Relaxed structures from a DFT study of a Si dangling bond (backed by three O) near the interface of SiO2 on the polar faces of 4H-SiC

They can include metastable forms and reference structures, such as a clean host or a free molecule. Learned potentials proposed many of the starting structures, and made any amorphous part.

A periodic cell (C182H15O126Si240, charge -1), relaxed in HSE06:
563
Lattice="10.6704 11.089 0 -11.524 11.089 0 -0.8096 0.6209 25.9901" pbc="T T T"
C 4.057 4.632 0.518
C 3.628 15.722 0.512
C 3.165 7.624 0.639
C 2.738 18.714 0.639
C 0.966 5.3 0.735
C -4.946 6.862 0.714
C 6.152 6.863 0.714
C -2.827 9.031 0.713
C 8.27 9.033 0.712
C -3.562 12.136 0.744
C 7.535 12.136 0.746
C -6.591 12.722 0.66
C 4.506 12.722 0.66
C 0.539 16.389 0.733
C 1.885 2.381 0.776
C -1.085 3.052 0.806
C -1.916 6.068 0.817
C 0.18 8.29 0.817
C -5.795 9.817 0.793
C 5.303 9.817 0.792
C -8.782 10.562 0.774
C 2.316 10.561 0.773
C -0.675 11.203 0.779
C 10.422 11.204 0.781
C 1.458 13.47 0.774
C -1.512 14.14 0.804
C -4.494 14.979 0.791
C 6.603 14.979 0.79
C -2.342 17.158 0.815
C -0.247 19.38 0.817
Si 2.75 5.851 1.181
Si -7.897 13.986 1.244
Si 3.198 13.986 1.243
Si 2.321 16.941 1.18
Si -6.225 8.086 1.341
Si 4.873 8.086 1.341
Si -4.066 10.327 1.281
Si 7.032 10.327 1.282
Si -5.791 16.218 1.303
Si 5.304 16.218 1.301
Si 0.605 3.58 1.399
Si -2.363 4.32 1.402
Si -0.229 6.585 1.447
Si -3.247 7.322 1.357
Si 1.893 8.818 1.354
Si -1.119 9.5 1.386
Si -7.065 11.044 1.372
Si 4.032 11.043 1.372
Si -10.067 11.751 1.394
Si 1.03 11.75 1.393
Si -4.93 13.265 1.362
Si 6.167 13.265 1.363
Si 0.177 14.668 1.397
Si -2.789 15.409 1.399
Si -0.656 17.674 1.446
Si -3.674 18.411 1.356
Si 1.465 19.909 1.355
Si -1.546 20.59 1.387
Si -1.893 12.454 1.509
Si 9.204 12.455 1.512
C 2.748 5.842 3.132
C 2.322 16.931 3.131
C -3.224 7.319 3.24
C -6.222 8.072 3.224
C 4.875 8.073 3.224
C 1.903 8.805 3.241
C -4.065 10.313 3.199
C 7.032 10.313 3.2
C 4.033 11.036 3.25
C -4.932 13.24 3.246
C 6.165 13.24 3.247
C -7.905 13.986 3.171
C 3.192 13.987 3.17
C -5.798 16.2 3.203
C 5.298 16.2 3.201
C -3.65 18.408 3.239
C 1.476 19.894 3.241
C 0.618 3.609 3.274
C -2.364 4.357 3.272
C -0.223 6.571 3.298
C -1.1 9.521 3.267
C -7.064 11.036 3.25
C -10.057 11.757 3.272
C 1.04 11.757 3.27
C -1.924 12.477 3.343
C 9.174 12.477 3.344
C 0.191 14.697 3.273
C -2.79 15.447 3.271
C -0.65 17.66 3.298
C -1.527 20.61 3.267
Si 2.34 4.125 3.828
Si 4.446 6.341 3.828
Si -4.508 8.572 3.84
Si 6.589 8.572 3.84
Si -6.216 14.476 3.849
Si 4.88 14.476 3.849
Si 1.913 15.214 3.827
Si 4.019 17.43 3.828
Si 0.209 1.895 3.929
Si -0.654 4.844 3.899
Si -3.663 5.595 3.859
Si 1.496 7.071 3.857
Si -1.518 7.804 3.893
Si -7.493 9.307 3.871
Si 3.604 9.307 3.871
Si 0.616 10.025 3.886
Si -2.374 10.75 3.905
Si 8.723 10.75 3.906
Si -5.355 11.518 3.868
Si 5.742 11.518 3.868
Si -8.341 12.268 3.864
Si 2.756 12.268 3.863
Si -0.218 12.984 3.928
Si -3.228 13.722 3.896
Si 7.869 13.722 3.897
Si -1.081 15.933 3.898
Si -4.089 16.684 3.859
Si 1.069 18.161 3.857
Si -1.945 18.893 3.893
Si 0.189 21.115 3.887
C 2.343 4.125 5.737
C -3.658 5.596 5.748
C 4.452 6.344 5.73
C -4.509 8.566 5.737
C 6.588 8.566 5.737
C -6.213 14.47 5.747
C 4.884 14.47 5.747
C 1.916 15.214 5.736
C -4.084 16.685 5.748
C 4.025 17.432 5.73
C 1.066 18.162 5.75
C 0.2 1.897 5.8
C -0.656 4.849 5.774
C 1.493 7.073 5.75
C -1.514 7.807 5.773
C -7.491 9.304 5.763
C 3.606 9.304 5.763
C 0.62 10.029 5.778
C -2.375 10.754 5.783
C 8.722 10.754 5.784
C -5.356 11.506 5.757
C 5.741 11.506 5.757
C -8.341 12.262 5.764
C 2.756 12.262 5.763
C -0.227 12.986 5.799
C -3.229 13.721 5.774
C 7.868 13.721 5.775
C -1.082 15.938 5.773
C -1.941 18.896 5.773
C 0.193 21.118 5.779
Si 0.64 3.629 6.384
Si -2.371 4.361 6.375
Si 2.762 5.844 6.386
Si -0.217 6.578 6.373
Si -3.235 7.328 6.363
Si -6.214 8.067 6.372
Si 4.883 8.067 6.373
Si 1.907 8.797 6.392
Si -1.088 9.531 6.401
Si -4.084 10.277 6.398
Si 7.013 10.277 6.399
Si -7.061 11.027 6.394
Si 4.036 11.026 6.393
Si -10.043 11.757 6.407
Si 1.054 11.757 6.406
Si -1.947 12.484 6.388
Si 9.151 12.484 6.389
Si -4.94 13.226 6.38
Si 6.157 13.226 6.38
Si -7.912 13.982 6.39
Si 3.185 13.981 6.389
Si 0.213 14.717 6.383
Si -2.798 15.45 6.375
Si -5.796 16.2 6.363
Si 5.301 16.2 6.362
Si 2.335 16.933 6.384
Si -0.644 17.667 6.372
Si -3.661 18.417 6.364
Si 1.48 19.887 6.392
Si -1.515 20.62 6.402
C -2.366 4.358 8.25
C -0.211 6.582 8.246
C -3.236 7.333 8.236
C -2.793 15.447 8.249
C -5.798 16.202 8.243
C 5.299 16.202 8.242
C -0.638 17.672 8.245
C -3.663 18.423 8.236
C 0.646 3.629 8.259
C 2.759 5.842 8.28
C -6.211 8.065 8.264
C 4.886 8.065 8.265
C -9.19 8.798 8.279
C 1.907 8.797 8.279
C -1.086 9.536 8.282
C -4.083 10.281 8.286
C 7.014 10.28 8.288
C -7.063 11.022 8.287
C 4.035 11.022 8.287
C -10.044 11.76 8.293
C 1.053 11.76 8.292
C -1.947 12.48 8.257
C 9.149 12.48 8.258
C -4.944 13.215 8.259
C 6.153 13.215 8.26
C -7.91 13.975 8.286
C 3.187 13.975 8.285
C 0.219 14.718 8.258
C 2.333 16.931 8.279
C -1.513 20.625 8.283
Si -1.056 3.105 8.849
Si -1.934 6.116 8.824
Si -1.483 14.195 8.849
Si -4.532 14.947 8.836
Si 6.565 14.947 8.835
Si -2.361 17.205 8.825
Si 1.054 5.347 8.913
Si -4.933 6.832 8.888
Si -7.908 7.566 8.916
Si 3.19 7.566 8.918
Si 0.199 8.301 8.902
Si -2.801 9.047 8.903
Si -5.789 9.785 8.922
Si 5.308 9.784 8.924
Si -8.765 10.523 8.916
Si 2.332 10.523 8.917
Si -11.761 11.267 8.909
Si -0.664 11.267 8.909
Si -3.65 12.008 8.917
Si 7.447 12.007 8.918
Si -6.641 12.742 8.944
Si 4.456 12.741 8.942
Si -9.612 13.491 8.928
Si 1.483 13.491 8.925
Si -7.49 15.698 8.921
Si 3.607 15.697 8.918
Si 0.626 16.436 8.911
Si -5.36 17.921 8.89
Si -0.228 19.39 8.902
Si -3.228 20.135 8.905
C -1.043 3.092 10.706
C -1.933 6.12 10.669
C -1.47 14.181 10.706
C -4.54 14.936 10.682
C 6.556 14.936 10.682
C -2.361 17.21 10.669
C 1.053 5.342 10.817
C -4.931 6.83 10.781
C -7.903 7.568 10.818
C 3.194 7.567 10.819
C 0.195 8.294 10.787
C -2.801 9.045 10.793
C -5.788 9.784 10.822
C 5.309 9.783 10.825
C -8.769 10.524 10.8
C 2.329 10.524 10.801
C -11.764 11.275 10.796
C -0.668 11.274 10.796
C -3.645 12.012 10.822
C 7.452 12.012 10.824
C -9.613 13.5 10.829
C 1.482 13.499 10.827
C -7.485 15.698 10.822
C 3.612 15.697 10.821
C 0.626 16.431 10.816
C -5.357 17.92 10.781
C -0.232 19.384 10.788
C -3.228 20.134 10.795
C -6.644 12.741 10.868
C 4.453 12.739 10.867
Si -2.364 4.354 11.089
Si -2.792 15.443 11.091
Si -5.325 5.093 11.386
Si -0.256 6.56 11.397
Si -3.214 7.298 11.384
Si -9.2 8.8 11.417
Si 1.898 8.798 11.418
Si -1.083 9.542 11.393
Si -4.077 10.28 11.438
Si 7.02 10.28 11.441
Si -10.051 11.766 11.407
Si 1.046 11.764 11.406
Si -5.751 16.182 11.389
Si -0.685 17.649 11.395
Si -3.642 18.387 11.388
Si -1.51 20.632 11.394
Si -1.51 1.425 11.454
Si 0.604 3.621 11.457
Si 2.766 5.843 11.458
Si -6.196 8.061 11.462
Si 4.902 8.058 11.469
Si -7.075 10.999 11.48
Si 4.023 10.997 11.482
Si -1.937 12.515 11.455
Si -4.917 13.254 11.454
Si 6.179 13.253 11.451
Si -7.921 13.994 11.51
Si 3.174 13.99 11.5
Si 0.177 14.71 11.457
Si 2.338 16.932 11.452
C -2.357 4.336 12.81
C -2.783 15.425 12.811
C -5.279 5.081 13.262
C -0.284 6.53 13.294
C -3.195 7.266 13.275
C -9.218 8.796 13.289
C 1.877 8.795 13.286
C -1.081 9.556 13.258
C -4.077 10.278 13.322
C 7.02 10.279 13.326
C -10.046 11.767 13.26
C 1.05 11.766 13.259
C -5.702 16.17 13.258
C -0.711 17.619 13.29
C -3.622 18.356 13.277
C -1.506 20.646 13.258
C -1.515 1.45 13.427
C 0.562 3.623 13.4
C 2.785 5.859 13.356
C -6.178 8.055 13.399
C 4.92 8.052 13.404
C -7.079 10.98 13.396
C 4.02 10.978 13.401
C -1.94 12.54 13.426
C -4.901 13.264 13.377
C 6.194 13.267 13.379
C 0.138 14.714 13.404
C 2.358 16.948 13.352
C -7.938 14.016 13.471
C 3.155 14.01 13.459
Si -0.901 4.79 13.84
Si -3.458 5.435 13.785
Si -1.5 7.812 13.84
Si -1.332 15.88 13.842
Si -3.887 16.521 13.792
Si -1.928 18.901 13.84
Si -2.741 2.88 13.87
Si -6.541 6.299 13.916
Si 4.561 6.29 13.936
Si 1.424 7.07 13.897
Si -10.478 10.047 13.88
Si 0.618 10.044 13.878
Si -2.368 10.773 13.925
Si 8.73 10.771 13.929
Si -3.169 13.97 13.874
Si 0.993 18.16 13.889
Si 0.225 1.873 13.988
Si -4.432 8.525 13.953
Si 6.664 8.523 13.96
Si -7.541 9.217 14.031
Si 3.555 9.209 14.034
Si -5.356 11.519 13.964
Si 5.742 11.518 13.967
Si -8.36 12.24 13.96
Si 2.734 12.233 13.96
Si -0.202 12.961 13.99
Si -6.163 14.51 13.978
Si 4.921 14.504 13.957
Si 1.818 15.286 14.038
Si 2.239 4.203 14.051
C -2.377 4.406 15.126
C -2.801 15.496 15.129
H 1.26 7.152 15.343
H 0.833 18.23 15.335
O 4.803 6.145 15.545
O -6.3 6.166 15.542
O -1.56 7.94 15.468
O -10.426 10.216 15.522
O 0.662 10.214 15.519
O -1.978 19.031 15.465
O 0.427 1.656 15.646
O 1.923 4.511 15.646
O -4.104 8.553 15.581
O 6.999 8.564 15.584
O -7.768 8.937 15.646
O 3.311 8.937 15.642
O -2.363 10.505 15.552
O 8.741 10.506 15.556
O -5.478 11.516 15.573
O 5.634 11.54 15.582
O -8.572 12.113 15.585
O 2.521 12.112 15.587
O 0.003 12.747 15.646
O -5.941 14.729 15.583
O 5.081 14.723 15.585
O 1.565 15.578 15.651
Si -2.612 8.998 16.121
Si -3.03 20.083 16.128
H -2.393 4.445 16.21
Si -9.994 11.634 16.216
Si 1.096 11.629 16.215
H -2.828 15.538 16.214
Si 4.755 16.008 16.514
Si -6.28 16.004 16.559
H -0.7 1.764 17.091
Si 2.426 5.12 17.084
O 2.477 6.738 17.076
Si 3.09 8.237 17.112
Si -8.026 8.252 17.111
Si -5.315 11.818 17.143
Si 5.79 11.847 17.148
H -1.14 12.873 17.114
Si 1.966 16.233 17.088
O 2.007 17.847 17.076
O -4.074 12.827 17.301
O 7.016 12.883 17.316
O -7.653 15.563 17.294
O 3.447 15.672 17.395
O -4.829 5.28 17.646
O -2.345 8.934 17.686
O 4.455 12.563 17.741
O -5.252 16.419 17.68
O -2.76 20.02 17.688
O -6.575 8.179 17.802
O 4.552 8.239 17.765
O -5.011 10.371 17.828
O -9.879 11.499 17.813
O 1.218 11.481 17.812
O -6.649 12.483 17.766
O -1.09 1.542 17.944
O 6.076 10.432 17.876
O -1.53 12.62 17.957
O -9.022 9.107 18.053
O 2.077 9.084 18.057
O 1.541 4.596 18.335
O 1.074 15.691 18.319
Si -2.948 13.244 18.381
Si 8.175 13.253 18.377
O -2.38 3.786 18.492
O -2.825 14.851 18.495
Si -5.519 9.064 18.632
Si 5.583 9.084 18.649
O -2.141 6.479 18.717
O -2.614 17.543 18.68
Si -2.712 7.982 18.934
Si -9.609 10.334 18.935
Si 1.474 10.305 18.929
Si -3.135 19.048 18.929
O -4.323 8.053 19.034
Si -6.907 13.344 19.141
Si 4.111 13.318 19.135
O -4.727 19.22 19.074
Si -5.219 5.043 19.242
O -8.486 13.705 19.295
O 2.552 13.709 19.259
O -5.934 14.561 19.319
O 5.042 14.585 19.407
Si -5.873 16.285 19.407
Si -2.396 5.067 19.482
Si -2.934 16.147 19.475
Si 1.442 14.808 19.641
Si 1.935 3.72 19.655
H -6.262 5.947 19.716
O 0.065 10.004 19.65
O -0.342 21.129 19.666
O -3.365 12.519 19.772
O 7.739 12.569 19.777
O -6.215 9.573 19.981
O 4.851 9.582 19.985
O -3.874 5.223 20.124
O -8.567 10.663 20.148
O 0.564 3.012 20.18
O 2.497 10.666 20.155
O 0.094 14.101 20.178
O -4.347 16.313 20.175
O -2.424 19.639 20.244
O -2.063 8.6 20.262
O -6.543 12.272 20.305
O 4.508 12.272 20.289
O -1.312 4.828 20.645
O -1.768 15.941 20.601
Si -7.02 10.788 20.657
Si 4.044 10.779 20.665
Si -1.012 9.691 20.812
Si -1.428 20.765 20.802
O 2.438 4.65 20.906
O 1.998 15.752 20.868
Si -0.487 3.582 21.279
O 9.218 10.947 21.287
O -1.846 10.98 21.314
Si 8.251 12.247 21.268
Si -2.855 12.255 21.268
Si -0.974 14.707 21.254
O -1.519 2.431 21.726
O -1.988 13.55 21.722
O 1.052 6.694 21.777
O 0.635 17.799 21.766
O -0.247 9.01 22.07
O -0.662 20.115 22.079
Si 1.656 5.241 22.185
O -6.572 10.673 22.217
O 4.509 10.701 22.218
O -4.164 12.019 22.218
O 6.926 12.036 22.204
Si 1.21 16.334 22.165
O 0.409 4.214 22.494
O -0.042 15.322 22.462
Si 0.192 7.635 22.765
Si -0.23 18.732 22.762
Si -5.472 11.528 23.058
Si 5.626 11.536 23.057
O -1.129 6.795 23.228
O -1.545 17.887 23.227
O 2.515 5.496 23.538
O 2.092 16.567 23.509
O -6.303 12.65 23.846
O 4.806 12.663 23.85
O -2.274 4.464 24.134
O 1.136 7.929 24.056
O -2.696 15.556 24.135
O 0.718 19.011 24.054
O -7.403 14.79 24.249
O 3.696 14.79 24.248
O -1.341 2.036 24.343
O -6.035 5.999 24.324
O -7.167 8.191 24.29
O -4.426 8.248 24.307
O 3.93 8.188 24.29
O -4.935 10.654 24.3
O 6.166 10.655 24.289
O -1.768 13.124 24.341
O -6.454 17.084 24.337
O -4.851 19.338 24.31
O -8.719 10.121 24.356
O 2.38 10.119 24.356
O -2.387 10.378 24.364
O -11.1 11.254 24.358
O -0.001 11.254 24.356
O -8.9 12.676 24.39
O 2.204 12.672 24.387
O -2.815 21.471 24.363
Si -1.508 5.878 24.492
Si -1.931 16.969 24.488
Si -7.849 16.263 24.618
Si 3.241 16.263 24.61
Si -5.786 7.518 24.837
Si 5.312 7.516 24.835
Si -8.663 8.567 24.779
Si 2.434 8.563 24.778
Si -3.788 9.679 24.847
Si 7.31 9.679 24.846
Si -7.442 13.292 24.761
Si 3.658 13.293 24.764
Si -9.6 11.327 24.922
Si 1.499 11.325 24.921
Si -1.468 11.632 24.906
Si 9.629 11.633 24.909
Si -2.301 3.124 25.072
Si -2.729 14.214 25.068
O -0.103 5.664 25.316
O -0.527 16.752 25.314
O -2.543 6.766 25.377
O -4.078 13.234 25.361
O 7.021 13.234 25.363
O -2.963 17.86 25.375
H 0.993 3.011 25.672
H -0.648 8.864 25.713
H 4.465 10.449 25.69
H -6.633 10.45 25.691
H 0.565 14.099 25.67
H -5.275 15.588 25.687
H 5.823 15.586 25.686
H -1.075 19.955 25.713
